Relaxed point defects in PAsB2 (Pna21)

Each is one defect in a periodic cell, named by the atoms that it adds and removes. Nearby atoms may have rearranged, and its site needn't be the most stable one. Unless it was free, the lattice is the bulk crystal's, which may come from another functional.

One interstitial P atom (As16B32P17, charge -2, atomic moments summing to 0.4 μB), loosely relaxed in r2SCAN:
65
Lattice="-5.6719 -6.5539 5.4333 5.6719 -6.5539 5.4333 -5.6719 6.5539 5.4333" pbc="T T T"
B 0.536 -2.41 2.129
P -0.5 -0.871 2.71
B -3.332 -2.492 4.611
B -3.407 -5.699 4.741
B -0.432 -0.793 4.683
B -3.352 0.869 4.766
B -0.575 -4.24 5.346
P -2.562 -4.081 5.342
P 0.566 -5.887 5.361
P -5.24 -5.745 5.416
P 3.282 -4.119 5.405
As -5.216 -2.452 5.408
As -2.353 -0.838 5.399
P -5.194 0.808 5.392
P -2.371 2.448 5.405
As 0.502 -2.461 5.502
As -5.107 4.125 5.51
P -0.85 -4.781 7.157
B 0.515 -6.075 7.303
B -2.781 -4.163 7.256
B -5.347 -5.849 7.395
B 3.234 -4.038 7.383
B -5.224 0.763 7.369
B -2.412 2.494 7.387
B -2.31 -7.467 7.504
B 3.347 -7.465 7.487
B -5.159 -2.403 7.482
B 0.706 -2.151 7.53
B -2.281 -0.908 7.478
P -3.288 -9.041 8.146
P 2.35 -9.023 8.09
P -0.446 -7.489 8.119
As -3.459 -5.824 8.139
As 2.332 -5.744 8.127
As -6.183 -4.112 8.121
P -3.29 -2.503 8.109
P -6.099 -0.808 8.089
P -0.412 -0.708 8.115
As -3.302 0.787 8.101
As -6.146 2.447 8.175
As -0.585 -3.28 8.597
B -6.066 -0.812 10.049
B -3.258 -9.093 10.122
B -0.433 -7.319 10.087
B -3.253 -2.557 10.086
B -8.874 -2.498 10.12
B -0.403 -0.768 10.099
B -0.536 -10.715 10.214
B -3.379 -5.692 10.217
B -6.203 -4.188 10.196
B -3.302 0.824 10.169
B -0.462 -4.123 10.378
As -2.345 -7.38 10.841
P -5.23 -5.746 10.837
As -5.19 -2.506 10.826
As -2.318 -0.862 10.827
P -2.375 -4.116 10.871
As -7.975 -0.792 10.853
B -5.251 -5.726 12.802
B -2.406 -4.043 12.832
B -2.249 -7.399 12.921
B -5.166 -2.468 12.911
As -3.329 -5.737 13.541
P -3.199 -8.961 13.578
As -6.162 -4.102 13.561

One interstitial As atom (As17B32P16, charge +1), loosely relaxed in r2SCAN:
65
Lattice="-5.6719 -6.5539 5.4333 5.6719 -6.5539 5.4333 -5.6719 6.5539 5.4333" pbc="T T T"
B 0.555 -2.408 2.097
P -0.432 -0.828 2.724
B -3.097 -2.633 4.702
B -0.406 -0.764 4.696
B -3.344 -5.698 4.801
B 2.345 -5.701 4.816
B -0.459 -4.176 4.803
B -3.348 0.874 4.808
P -5.21 -5.784 5.433
P 0.496 -5.731 5.421
P 3.303 -4.114 5.44
As 0.516 -2.459 5.438
As -2.323 -0.845 5.449
P -2.368 2.462 5.445
P -2.285 -4.178 5.456
As -5.063 -2.744 5.489
P -5.198 0.969 5.483
As -5.156 4.136 5.455
B -5.311 -5.771 7.403
B 0.419 -5.648 7.369
B -2.391 -4.032 7.429
B 3.249 -4.042 7.41
B -5.186 0.757 7.436
B -2.379 2.52 7.419
B 3.407 -7.49 7.515
B -2.491 -7.4 7.453
B -5.126 -2.402 7.545
B 0.564 -2.341 7.507
B -2.27 -0.884 7.528
P 2.605 -9.195 8.111
P -6.097 -0.82 8.149
P -0.422 -0.822 8.149
P -3.275 -9.019 8.16
P -0.94 -6.722 8.207
As 2.357 -5.769 8.165
As -3.437 -5.678 8.159
As -6.195 -4.088 8.172
As -0.449 -3.966 8.166
P -3.263 -2.449 8.163
As -3.274 0.803 8.164
As -6.073 2.424 8.167
As 0.716 -7.882 9.072
B -0.773 -6.726 10.045
B -3.233 -9.083 10.126
B -8.921 -2.526 10.127
B -3.242 -2.517 10.143
B -0.396 -0.777 10.124
B -0.532 -10.823 10.23
B -3.411 -5.658 10.243
B -0.5 -4.05 10.242
B -6.073 -0.764 10.161
B -6.198 -4.141 10.258
As -8.026 -0.829 10.846
As -2.426 -7.365 10.92
P -5.239 -5.722 10.877
P -2.355 -4.108 10.852
As -5.158 -2.457 10.926
As -2.31 -0.835 10.874
B -5.233 -5.825 12.844
B -2.266 -4.174 12.813
B -2.292 -7.45 12.98
B -4.934 -2.67 12.99
P -3.277 -9.018 13.585
As -3.3 -5.768 13.592
As -6.133 -4.179 13.603

One interstitial As atom (As17B32P16, charge +3), loosely relaxed in r2SCAN:
65
Lattice="-5.6719 -6.5539 5.4333 5.6719 -6.5539 5.4333 -5.6719 6.5539 5.4333" pbc="T T T"
B 0.54 -2.404 2.129
P -0.445 -0.821 2.704
B 2.284 -5.623 4.749
B -3.272 -2.519 4.675
B -0.428 -0.768 4.679
B -3.359 -5.682 4.775
B -0.532 -4.153 4.786
B -3.358 0.875 4.783
P -5.196 -5.674 5.434
P 0.447 -5.743 5.387
P -2.39 -4.101 5.387
P 3.289 -4.085 5.406
As -5.202 -2.46 5.401
As 0.494 -2.462 5.395
As -2.353 -0.826 5.398
P -5.193 0.77 5.43
P -2.361 2.439 5.408
As -5.033 4.099 5.507
B 0.472 -5.889 7.344
B -5.254 -5.79 7.398
B -2.44 -4.073 7.359
B 3.256 -4.052 7.379
B -5.253 0.757 7.396
B -2.408 2.515 7.381
B 0.515 -8.964 7.506
B -2.304 -7.438 7.491
B -5.23 -2.403 7.458
B 0.564 -2.395 7.473
B -2.327 -0.846 7.477
B 3.369 -7.444 7.555
As -0.437 -4.209 8.027
P -3.393 -2.465 8.045
P -0.399 -0.729 8.034
P -3.266 -9.013 8.134
P 2.369 -9.018 8.134
P -0.455 -7.397 8.123
As -3.33 -5.762 8.127
As 2.358 -5.742 8.14
As -6.179 -4.106 8.129
P -6.144 -0.817 8.119
As -3.33 0.836 8.124
As -6.156 2.453 8.141
As -1.378 -2.43 9.424
B -3.25 -9.068 10.107
B -0.428 -7.322 10.094
B -8.861 -2.523 10.078
B -3.358 -2.548 10.125
B -6.099 -0.759 10.084
B -0.377 -0.681 10.103
B -0.537 -10.704 10.204
B -3.383 -5.735 10.192
B -6.199 -4.17 10.194
B -0.528 -4.24 10.224
As -2.344 -7.387 10.849
P -5.221 -5.732 10.823
P -2.448 -4.205 10.91
As -5.256 -2.461 10.875
As -8.006 -0.807 10.851
As -2.413 -0.703 10.943
B -5.21 -5.716 12.779
B -2.312 -7.427 12.922
B -2.411 -4.042 12.864
P -3.266 -9.014 13.548
As -3.319 -5.744 13.568
As -6.163 -4.089 13.564

One interstitial As atom (As17B32P16, charge -1), loosely relaxed in r2SCAN:
65
Lattice="-5.6719 -6.5539 5.4333 5.6719 -6.5539 5.4333 -5.6719 6.5539 5.4333" pbc="T T T"
B 0.552 -2.38 2.076
P -0.435 -0.813 2.681
B -0.417 -0.73 4.648
B -3.283 -2.473 4.655
B -3.383 -5.66 4.768
B 2.311 -5.66 4.82
B -0.536 -4.127 4.837
B -3.341 0.876 4.816
P -5.229 -5.719 5.421
P -2.435 -4.058 5.355
P 3.283 -4.081 5.426
As -5.212 -2.471 5.438
As 0.514 -2.405 5.365
As -2.33 -0.802 5.422
P -2.38 2.475 5.415
As -5.17 4.089 5.419
P 0.45 -5.726 5.46
P -5.152 0.737 5.589
B -2.672 -3.86 7.23
B 0.566 -6.004 7.399
B -5.27 -5.766 7.387
B 3.228 -4.021 7.401
B 0.58 -2.13 7.367
B -2.419 2.556 7.393
B 0.533 -9.027 7.492
B 3.411 -7.454 7.49
B -2.293 -7.412 7.497
B -5.283 -2.341 7.513
B -2.345 -0.789 7.497
B -5.227 0.731 7.518
P -3.273 -8.975 8.12
P 2.385 -8.996 8.125
P -0.412 -7.511 8.124
As -3.305 -5.667 8.114
As -6.196 -4.077 8.136
As -1.013 -3.019 8.081
P -3.467 -2.347 8.104
P -0.446 -0.63 8.099
As 2.411 -5.766 8.157
P -6.199 -0.784 8.184
As -3.322 0.875 8.187
As -6.15 2.468 8.174
As -0.606 -5.081 8.679
B -3.24 -9.052 10.089
B -0.415 -7.34 10.13
B -8.932 -2.501 10.103
B -3.254 -2.507 10.087
B -6.113 -0.747 10.145
B -0.408 -0.741 10.083
B -0.538 -10.71 10.223
B -3.359 -5.642 10.209
B -6.21 -4.13 10.205
B -0.436 -4.277 10.491
As -2.349 -7.35 10.844
P -5.22 -5.69 10.824
As -2.332 -0.812 10.839
P -2.363 -4.09 10.897
As -5.187 -2.459 10.86
As -8.032 -0.797 10.86
B -5.265 -5.667 12.793
B -2.343 -7.386 12.939
B -2.412 -4.024 12.862
P -3.324 -8.984 13.557
As -3.359 -5.708 13.561
As -6.174 -4.068 13.574

One interstitial As atom (As17B32P16, charge -3), loosely relaxed in r2SCAN:
65
Lattice="-5.6719 -6.5539 5.4333 5.6719 -6.5539 5.4333 -5.6719 6.5539 5.4333" pbc="T T T"
B 0.576 -2.391 2.081
P -0.401 -0.808 2.725
B -2.939 -2.482 4.707
B -0.332 -0.73 4.698
B -3.328 -5.642 4.819
B -0.4 -4.208 4.796
B -3.352 0.851 4.819
P 0.465 -5.801 5.427
P -5.204 -5.716 5.433
P 3.174 -4.264 5.412
P -2.2 -4.12 5.435
As 0.54 -2.463 5.445
P -5.214 0.794 5.446
P -2.401 2.466 5.427
As -5.167 4.094 5.429
As -2.231 -0.775 5.467
As -4.447 -2.988 5.903
B -5.227 -5.766 7.409
B 0.449 -5.8 7.388
B 3.278 -4.064 7.389
B -2.325 -4.025 7.438
B -5.22 0.74 7.414
B -2.413 2.513 7.398
B -2.303 -7.427 7.515
B 0.558 -2.397 7.53
B 0.534 -8.954 7.63
B 3.41 -7.435 7.553
B -2.233 -0.872 7.563
B -4.963 -2.382 7.738
P -0.46 -7.315 8.137
As -3.293 -5.692 8.147
P -3.253 -9.012 8.161
P 2.437 -9.006 8.202
As 2.372 -5.757 8.17
As -6.135 -4.076 8.184
As -0.414 -4.111 8.185
P -6.079 -0.835 8.15
P -0.386 -0.811 8.167
As -3.293 0.797 8.165
As -6.098 2.452 8.159
P -3.144 -2.447 8.306
B -0.619 -7.055 10.017
B -0.788 -11.072 10.071
B -3.222 -9.106 10.126
B -8.927 -2.521 10.103
B -6.111 -0.794 10.148
B -0.359 -0.757 10.145
B -3.415 -5.504 10.22
B -3.154 -2.515 10.25
B -3.411 0.75 10.244
B -0.472 -4.174 10.272
B -6.226 -4.147 10.267
As -0.758 -9.003 10.531
As -2.486 -7.174 10.858
P -5.205 -5.685 10.856
P -2.324 -4.084 10.914
As -5.146 -2.473 10.934
As -8.031 -0.837 10.867
As -2.284 -0.824 10.908
B -5.206 -5.813 12.817
B -2.27 -7.411 12.929
B -2.369 -4.037 12.884
P -3.253 -9.01 13.539
As -3.285 -5.725 13.607
As -6.169 -4.176 13.556

One interstitial As atom (As17B32P16, charge +2, atomic moments summing to 0.5 μB), loosely relaxed in r2SCAN:
65
Lattice="-5.6719 -6.5539 5.4333 5.6719 -6.5539 5.4333 -5.6719 6.5539 5.4333" pbc="T T T"
B 0.542 -2.4 2.128
P -0.449 -0.817 2.698
B -3.275 -2.517 4.668
B -0.437 -0.771 4.673
B -3.363 -5.678 4.771
B 2.28 -5.601 4.75
B -0.536 -4.151 4.781
B -3.364 0.874 4.774
P -5.197 -5.67 5.438
P 0.448 -5.737 5.386
P -2.393 -4.096 5.388
P 3.292 -4.076 5.404
As -5.202 -2.464 5.403
As 0.499 -2.461 5.394
As -2.357 -0.824 5.4
P -5.196 0.756 5.421
P -2.364 2.431 5.404
As -4.991 4.088 5.517
B 0.46 -5.876 7.344
B -5.251 -5.786 7.399
B -2.43 -4.063 7.361
B 3.26 -4.046 7.375
B -5.251 0.753 7.39
B -2.407 2.516 7.378
B 0.51 -8.964 7.498
B -2.301 -7.435 7.488
B 3.366 -7.437 7.545
B -5.198 -2.404 7.467
B 0.564 -2.39 7.473
B -2.316 -0.849 7.476
As -0.446 -4.185 8.028
P -0.404 -0.734 8.038
P -3.264 -9.012 8.133
P 2.368 -9.019 8.125
P -0.453 -7.396 8.118
As -3.326 -5.757 8.13
As 2.351 -5.738 8.134
As -6.175 -4.099 8.128
P -3.352 -2.459 8.067
P -6.136 -0.82 8.118
As -3.329 0.834 8.12
As -6.161 2.45 8.133
As -1.319 -2.432 9.595
B -3.244 -9.069 10.102
B -0.434 -7.335 10.092
B -3.363 -2.563 10.137
B -8.835 -2.516 10.075
B -6.096 -0.748 10.082
B -0.375 -0.635 10.063
B -0.536 -10.7 10.202
B -3.403 -5.759 10.201
B -0.556 -4.291 10.221
B -6.21 -4.181 10.192
As -2.347 -7.397 10.848
P -5.236 -5.739 10.815
As -7.995 -0.791 10.847
P -2.482 -4.234 10.908
As -5.268 -2.468 10.863
As -2.459 -0.698 10.939
B -5.222 -5.726 12.766
B -2.307 -7.428 12.92
B -2.418 -4.052 12.857
P -3.263 -9.012 13.543
As -3.328 -5.746 13.565
As -6.161 -4.091 13.558

One interstitial As atom (As17B32P16, charge -2, atomic moments summing to 0.4 μB), loosely relaxed in r2SCAN:
65
Lattice="-5.6719 -6.5539 5.4333 5.6719 -6.5539 5.4333 -5.6719 6.5539 5.4333" pbc="T T T"
B 0.564 -2.394 2.081
P -0.403 -0.807 2.724
B -2.948 -2.49 4.7
B -0.342 -0.73 4.696
B 2.261 -5.797 4.805
B -3.328 -5.646 4.814
B -0.397 -4.214 4.787
B -3.354 0.848 4.812
P 0.467 -5.801 5.426
P -5.206 -5.692 5.425
P 3.155 -4.235 5.403
P -2.188 -4.131 5.424
As 0.516 -2.463 5.438
P -5.212 0.778 5.433
P -2.407 2.462 5.423
As -5.164 4.093 5.431
As -2.238 -0.776 5.465
As -4.389 -3.023 5.963
B -5.231 -5.762 7.403
B 0.455 -5.805 7.39
B 3.275 -4.058 7.385
B -2.328 -4.028 7.433
B -5.221 0.739 7.405
B -2.424 2.515 7.391
B -2.309 -7.43 7.503
B 0.557 -2.396 7.522
B 0.542 -8.957 7.592
B 3.412 -7.432 7.555
B -2.234 -0.865 7.559
B -4.955 -2.383 7.778
P -0.46 -7.341 8.114
As -3.301 -5.696 8.138
P -3.265 -9.009 8.15
P 2.435 -9.009 8.194
As 2.373 -5.758 8.168
As -6.137 -4.077 8.194
As -0.415 -4.11 8.182
P -6.078 -0.832 8.152
P -0.39 -0.809 8.164
As -3.303 0.798 8.16
As -6.101 2.448 8.155
P -3.132 -2.441 8.32
B -0.597 -7.142 10.011
B -0.769 -10.945 10.073
B -3.262 -9.086 10.122
B -8.93 -2.524 10.099
B -6.11 -0.791 10.144
B -0.364 -0.757 10.143
B -3.416 -5.524 10.213
B -6.226 -4.152 10.267
B -0.474 -4.176 10.264
B -3.139 -2.509 10.253
As -0.699 -8.996 10.735
As -2.497 -7.206 10.845
P -5.208 -5.688 10.857
P -2.324 -4.091 10.914
As -5.141 -2.474 10.914
As -8.032 -0.838 10.859
As -2.281 -0.814 10.915
B -5.206 -5.796 12.823
B -2.274 -7.418 12.923
B -2.37 -4.043 12.882
P -3.257 -9.009 13.541
As -6.174 -4.142 13.535
As -3.287 -5.727 13.607

One interstitial B atom (As16B33P16, charge +2, atomic moments summing to 0.6 μB), loosely relaxed in r2SCAN:
65
Lattice="-5.6719 -6.5539 5.4333 5.6719 -6.5539 5.4333 -5.6719 6.5539 5.4333" pbc="T T T"
B 0.507 -2.409 2.116
P -0.465 -0.815 2.718
B -3.261 -2.475 4.677
B -0.426 -0.751 4.688
B -3.396 -5.721 4.782
B 2.353 -5.667 4.781
B -3.376 0.878 4.795
B -0.511 -4.14 4.869
P 0.499 -5.821 5.371
P -5.235 -5.744 5.432
P -2.478 -4.126 5.386
P 3.301 -4.087 5.429
As -5.183 -2.476 5.438
As 0.521 -2.411 5.443
As -2.341 -0.809 5.434
P -5.217 0.797 5.441
P -2.386 2.452 5.429
As -5.183 4.093 5.452
B -0.921 -4.832 6.485
B -5.253 -5.795 7.406
B 0.327 -5.823 7.354
B -2.41 -4.113 7.38
B 3.251 -4.03 7.401
B -5.245 0.745 7.426
B -2.415 2.506 7.403
B 0.522 -8.952 7.513
B -2.33 -7.461 7.525
B 3.345 -7.423 7.509
B -5.134 -2.428 7.51
B 0.584 -2.301 7.511
B -2.297 -0.887 7.509
P -3.301 -9.032 8.149
P 2.376 -9 8.14
As 2.328 -5.717 8.143
P -3.271 -2.47 8.135
P -6.11 -0.844 8.137
As -3.315 0.808 8.143
P -0.485 -7.403 8.155
As -3.332 -5.778 8.174
As -6.166 -4.11 8.157
As -0.404 -3.941 8.228
P -0.454 -0.784 8.153
As -6.177 2.437 8.163
B -3.246 -9.072 10.119
B -0.423 -7.33 10.128
B -8.93 -2.524 10.13
B -3.26 -2.527 10.117
B -6.107 -0.807 10.105
B -0.433 -0.769 10.129
B -0.524 -10.715 10.227
B -3.368 -5.688 10.247
B -6.207 -4.168 10.231
B -0.539 -4.177 10.302
As -2.344 -7.376 10.873
P -5.227 -5.731 10.865
P -2.402 -4.107 10.876
As -5.185 -2.484 10.867
As -8.024 -0.828 10.879
As -2.348 -0.83 10.867
B -5.26 -5.773 12.839
B -2.289 -7.429 12.948
B -2.429 -4.046 12.861
P -3.255 -8.99 13.587
As -3.336 -5.75 13.576
As -6.164 -4.087 13.585

P in place of one B atom (As16B31P17, charge +2), loosely relaxed in r2SCAN:
64
Lattice="-5.6719 -6.5539 5.4333 5.6719 -6.5539 5.4333 -5.6719 6.5539 5.4333" pbc="T T T"
B 0.536 -2.398 2.083
P -0.446 -0.836 2.716
B -3.217 -2.512 4.669
B -0.414 -0.764 4.693
B -3.361 -5.674 4.805
B 2.305 -5.681 4.804
B -0.519 -4.146 4.801
B -3.365 0.878 4.807
As -5.185 -2.467 5.235
P -5.214 -5.739 5.427
P 0.457 -5.72 5.436
P -2.371 -4.101 5.423
P 3.276 -4.098 5.423
As 0.492 -2.457 5.441
As -2.337 -0.809 5.432
P -5.219 0.83 5.426
P -2.397 2.458 5.443
As -5.181 4.094 5.442
B -5.237 -5.821 7.4
B 0.422 -5.788 7.404
B -2.389 -4.064 7.398
B 3.219 -4.038 7.397
B -5.246 0.796 7.401
B -2.425 2.516 7.413
B 0.526 -8.95 7.516
B -2.317 -7.431 7.518
B 3.373 -7.426 7.518
P -5.139 -2.406 7.498
B 0.528 -2.395 7.516
B -2.277 -0.847 7.509
P 2.399 -9.006 8.126
P -0.463 -7.36 8.127
P -3.289 -9.008 8.151
As 2.334 -5.751 8.161
As -3.323 -5.737 8.163
As -6.26 -4.241 8.209
As -0.467 -4.094 8.159
P -3.107 -2.459 8.2
P -0.43 -0.812 8.151
P -6.22 -0.675 8.199
As -3.328 0.818 8.163
As -6.157 2.483 8.158
B -3.263 -9.066 10.126
B -0.445 -7.282 10.103
B -8.933 -2.513 10.131
B -0.417 -0.765 10.127
B -0.549 -10.742 10.218
B -3.363 -5.669 10.238
B -0.525 -4.149 10.236
B -3.235 -2.51 10.16
B -6.106 -0.745 10.158
B -6.207 -4.162 10.275
As -2.357 -7.368 10.864
P -5.211 -5.739 10.873
P -2.372 -4.104 10.873
As -5.181 -2.456 10.859
As -8.033 -0.816 10.88
As -2.335 -0.802 10.881
B -5.245 -5.787 12.843
B -2.404 -4.04 12.843
B -2.346 -7.422 12.941
P -3.298 -9.006 13.59
As -3.334 -5.717 13.593
As -6.172 -4.103 13.571

P in place of one B atom (As16B31P17, charge +1, atomic moments summing to 0.4 μB), loosely relaxed in r2SCAN:
64
Lattice="-5.6719 -6.5539 5.4333 5.6719 -6.5539 5.4333 -5.6719 6.5539 5.4333" pbc="T T T"
B 0.536 -2.398 2.089
P -0.443 -0.844 2.714
B -3.226 -2.512 4.672
B -0.412 -0.762 4.689
B -3.362 -5.67 4.807
B 2.305 -5.679 4.802
B -0.518 -4.146 4.798
B -3.367 0.875 4.81
As -5.183 -2.463 5.297
P -5.218 -5.738 5.425
P 0.453 -5.716 5.439
P -2.368 -4.096 5.423
P 3.278 -4.1 5.425
As 0.493 -2.456 5.438
As -2.332 -0.813 5.432
P -5.223 0.828 5.425
P -2.397 2.455 5.445
As -5.179 4.095 5.441
B -5.247 -5.846 7.393
B 0.412 -5.797 7.409
B -2.377 -4.056 7.396
B 3.205 -4.058 7.397
B -5.251 0.812 7.396
B -2.426 2.524 7.416
B 0.525 -8.951 7.495
B -2.321 -7.432 7.522
B 3.375 -7.428 7.518
B 0.533 -2.395 7.517
B -2.258 -0.843 7.506
P -5.147 -2.404 7.583
P 2.395 -9.008 8.122
P -0.468 -7.37 8.127
P -0.422 -0.803 8.149
P -3.291 -9.004 8.153
As 2.325 -5.757 8.16
As -3.329 -5.729 8.155
As -6.298 -4.327 8.206
As -0.467 -4.101 8.158
P -3.066 -2.447 8.192
P -6.239 -0.613 8.198
As -3.327 0.819 8.156
As -6.148 2.486 8.155
B -3.258 -9.066 10.129
B -0.442 -7.291 10.109
B -8.929 -2.514 10.129
B -3.212 -2.508 10.147
B -0.414 -0.761 10.123
B -6.116 -0.719 10.145
B -0.545 -10.731 10.226
B -3.364 -5.668 10.236
B -0.522 -4.152 10.233
B -6.221 -4.188 10.256
As -5.182 -2.457 10.813
As -2.356 -7.366 10.867
P -5.214 -5.74 10.872
P -2.367 -4.104 10.871
As -8.033 -0.813 10.882
As -2.33 -0.802 10.879
B -5.245 -5.779 12.846
B -2.397 -4.04 12.842
B -2.349 -7.411 12.943
P -3.291 -9.009 13.585
As -3.334 -5.715 13.592
As -6.174 -4.095 13.572

As in place of one B atom (As17B31P16, charge +2), loosely relaxed in r2SCAN:
64
Lattice="-5.6719 -6.5539 5.4333 5.6719 -6.5539 5.4333 -5.6719 6.5539 5.4333" pbc="T T T"
B 0.536 -2.398 2.084
P -0.442 -0.843 2.716
B -3.212 -2.512 4.656
B -0.413 -0.765 4.694
B -3.363 -5.67 4.808
B 2.304 -5.683 4.804
B -0.517 -4.143 4.802
B -3.367 0.874 4.81
As -5.189 -2.468 5.169
P -5.215 -5.737 5.428
P 0.457 -5.717 5.44
P -2.368 -4.098 5.424
P 3.274 -4.099 5.422
As 0.492 -2.456 5.445
As -2.335 -0.811 5.433
P -5.22 0.827 5.428
P -2.401 2.456 5.446
As -5.181 4.093 5.443
B -5.239 -5.832 7.402
B 0.424 -5.792 7.402
B -2.369 -4.068 7.401
B 3.207 -4.046 7.398
B -5.252 0.807 7.404
B -2.433 2.515 7.414
B 0.524 -8.95 7.51
B -2.324 -7.43 7.519
B 3.378 -7.425 7.518
As -5.141 -2.412 7.486
B 0.532 -2.394 7.519
B -2.259 -0.844 7.512
P 2.405 -9.005 8.117
P -0.47 -7.355 8.118
P -3.291 -9.008 8.154
As 2.327 -5.758 8.161
As -3.324 -5.733 8.166
As -6.29 -4.287 8.222
As -0.453 -4.099 8.161
P -3.043 -2.463 8.219
P -0.418 -0.805 8.153
P -6.255 -0.628 8.217
As -3.331 0.813 8.165
As -6.154 2.491 8.158
B -3.264 -9.067 10.129
B -0.451 -7.277 10.09
B -8.932 -2.513 10.133
B -0.413 -0.764 10.129
B -0.554 -10.747 10.205
B -3.363 -5.668 10.24
B -0.522 -4.151 10.238
B -3.22 -2.511 10.169
B -6.114 -0.735 10.166
B -6.213 -4.17 10.28
As -5.18 -2.456 10.848
As -2.358 -7.367 10.866
P -5.211 -5.741 10.876
P -2.367 -4.107 10.879
As -8.038 -0.814 10.885
As -2.329 -0.799 10.885
B -5.244 -5.781 12.842
B -2.4 -4.039 12.844
B -2.361 -7.41 12.945
P -3.297 -9.006 13.593
As -3.344 -5.707 13.595
As -6.182 -4.108 13.562

As in place of one B atom (As17B31P16, charge +1, atomic moments summing to 0.5 μB), loosely relaxed in r2SCAN:
64
Lattice="-5.6719 -6.5539 5.4333 5.6719 -6.5539 5.4333 -5.6719 6.5539 5.4333" pbc="T T T"
B 0.536 -2.396 2.088
P -0.438 -0.847 2.713
B -3.219 -2.513 4.656
B -0.411 -0.763 4.689
B -3.364 -5.668 4.808
B 2.304 -5.681 4.804
B -0.515 -4.145 4.797
B -3.368 0.872 4.811
As -5.183 -2.466 5.228
P -5.218 -5.732 5.425
P 0.454 -5.715 5.443
P -2.365 -4.095 5.421
P 3.277 -4.1 5.424
As 0.492 -2.456 5.441
As -2.331 -0.815 5.432
P -5.223 0.822 5.426
P -2.404 2.454 5.45
As -5.181 4.095 5.441
B -5.249 -5.845 7.395
B 0.418 -5.803 7.407
B -2.354 -4.067 7.396
B 3.195 -4.061 7.398
B -5.257 0.818 7.4
B -2.438 2.522 7.417
B 0.523 -8.952 7.494
B -2.329 -7.432 7.523
B 3.382 -7.426 7.517
B 0.534 -2.395 7.519
B -2.242 -0.841 7.509
As -5.146 -2.415 7.566
P 2.404 -9.007 8.111
P -0.475 -7.367 8.118
P -0.412 -0.796 8.149
P -3.295 -9.005 8.156
As 2.321 -5.764 8.159
As -3.33 -5.726 8.157
As -6.328 -4.359 8.226
As -0.451 -4.11 8.157
P -2.978 -2.458 8.22
P -6.288 -0.561 8.225
As -3.332 0.812 8.159
As -6.144 2.493 8.155
B -3.261 -9.065 10.132
B -0.447 -7.29 10.094
B -8.931 -2.514 10.131
B -0.41 -0.758 10.123
B -0.551 -10.733 10.208
B -3.364 -5.667 10.237
B -0.517 -4.156 10.233
B -3.191 -2.511 10.157
B -6.128 -0.711 10.157
B -6.227 -4.192 10.267
As -5.179 -2.457 10.81
As -2.356 -7.366 10.868
P -5.213 -5.741 10.875
P -2.361 -4.109 10.876
As -8.041 -0.812 10.889
As -2.324 -0.799 10.882
B -5.246 -5.772 12.844
B -2.392 -4.04 12.842
B -2.37 -7.399 12.946
P -3.294 -9.007 13.588
As -3.347 -5.704 13.592
As -6.187 -4.1 13.561
